Relaxed crystal structures

Li4CrV3O8 (C2/m), relaxed in r2SCAN+U:
{"group": "C2/m", "cell": {"a": 10.107, "b": 5.84, "c": 5.109, "beta": 109.19}, "sites": [["Li", "4g", 0, 0.2422, 0], ["Li", "4i", 0.2468, 0, 0.9981], ["Cr", "2c", 0, 0, 0.5], ["V", "2d", 0, 0.5, 0.5], ["V", "4f", 0.25, 0.25, 0.5], ["O", "4i", 0.1266, 0, 0.2689], ["O", "4i", 0.3709, 0, 0.727], ["O", "8j", 0.1209, 0.2476, 0.7311]]}

CrO (C2/m), relaxed in r2SCAN+U:
{"group": "C2/m", "cell": {"a": 6.103, "b": 2.906, "c": 2.812, "beta": 110.07}, "sites": [["Cr", "2a", 0, 0, 0], ["O", "2d", 0, 0.5, 0.5]]}

CrV7O8 (C2/m), relaxed in r2SCAN+U:
{"group": "C2/m", "cell": {"a": 17.624, "b": 6.252, "c": 2.944, "beta": 95.23}, "sites": [["Cr", "2a", 0, 0, 0], ["V", "2b", 0, 0.5, 0], ["V", "4i", 0.2531, 0, 0.0038], ["V", "8j", 0.1265, 0.2475, 0.5008], ["O", "4f", 0.25, 0.25, 0.5], ["O", "4h", 0, 0.2393, 0.5], ["O", "4i", 0.1339, 0, 0.0015], ["O", "4i", 0.378, 0, 0.0018]]}

LiCrV6O8 (C2/m), relaxed in r2SCAN+U:
{"group": "C2/m", "cell": {"a": 17.017, "b": 6.262, "c": 2.947, "beta": 93.98}, "sites": [["Li", "2a", 0, 0, 0], ["Cr", "2b", 0, 0.5, 0], ["V", "4i", 0.25, 0, 0.9992], ["V", "8j", 0.1237, 0.2464, 0.5219], ["O", "4f", 0.25, 0.25, 0.5], ["O", "4h", 0, 0.2778, 0.5], ["O", "4i", 0.1242, 0, 0.0224], ["O", "4i", 0.3807, 0, 0.9813]]}

CrV7O8 (C2/m), relaxed in r2SCAN+U:
{"group": "C2/m", "cell": {"a": 5.339, "b": 3.048, "c": 20.353, "beta": 98.36}, "sites": [["Cr", "2a", 0, 0, 0], ["V", "4i", 0.2701, 0, 0.128], ["V", "4i", 0.6794, 0, 0.252], ["V", "4i", 0.0897, 0, 0.376], ["V", "2d", 0, 0.5, 0.5], ["O", "4i", 0.5659, 0, 0.0677], ["O", "4i", -0.0257, 0, 0.1901], ["O", "4i", 0.3845, 0, 0.314], ["O", "4i", 0.7948, 0, 0.438]]}

LiCrV6O8 (P2/m), relaxed in r2SCAN+U:
{"group": "P2/m", "cell": {"a": 4.974, "b": 3.048, "c": 10.304, "beta": 99.64}, "sites": [["Cr", "1a", 0, 0, 0], ["Li", "1e", 0.5, 0.5, 0], ["V", "2m", 0.4138, 0, 0.2388], ["V", "2n", 0.908, 0.5, 0.2436], ["V", "1g", 0.5, 0, 0.5], ["V", "1f", 0, 0.5, 0.5], ["O", "2m", 0.7233, 0, 0.1182], ["O", "2n", 0.1936, 0.5, 0.1105], ["O", "2m", 0.1151, 0, 0.3715], ["O", "2n", 0.6081, 0.5, 0.3697]]}

LiCrV3O5 (P21/m), relaxed in r2SCAN+U:
{"group": "P2_1/m", "cell": {"a": 4.997, "b": 3.021, "c": 12.535, "beta": 90.08}, "sites": [["Cr", "2e", 0.9175, 0.25, 0.0941], ["Li", "2e", 0.5689, 0.25, 0.9064], ["V", "2e", 0.2532, 0.25, 0.2876], ["V", "2e", 0.2537, 0.25, 0.7079], ["V", "2e", 0.2498, 0.25, 0.4999], ["O", "2e", 0.2279, 0.25, 0.9938], ["O", "2e", 0.6024, 0.25, 0.1894], ["O", "2e", 0.9212, 0.25, 0.8163], ["O", "2e", 0.9107, 0.25, 0.3957], ["O", "2e", 0.5955, 0.25, 0.6059]]}

LiCrV6O8 (C2/m), relaxed in r2SCAN+U:
{"group": "C2/m", "cell": {"a": 20.382, "b": 3.029, "c": 5.025, "beta": 95}, "sites": [["Cr", "2a", 0, 0, 0], ["Li", "2d", 0, 0.5, 0.5], ["V", "4i", 0.1209, 0, 0.6994], ["V", "4i", 0.6204, 0, 0.207], ["V", "4i", 0.2503, 0, 0.7511], ["O", "4i", 0.0593, 0, 0.3361], ["O", "4i", 0.5543, 0, 0.8566], ["O", "4i", 0.1856, 0, 0.0674], ["O", "4i", 0.6851, 0, 0.5702]]}
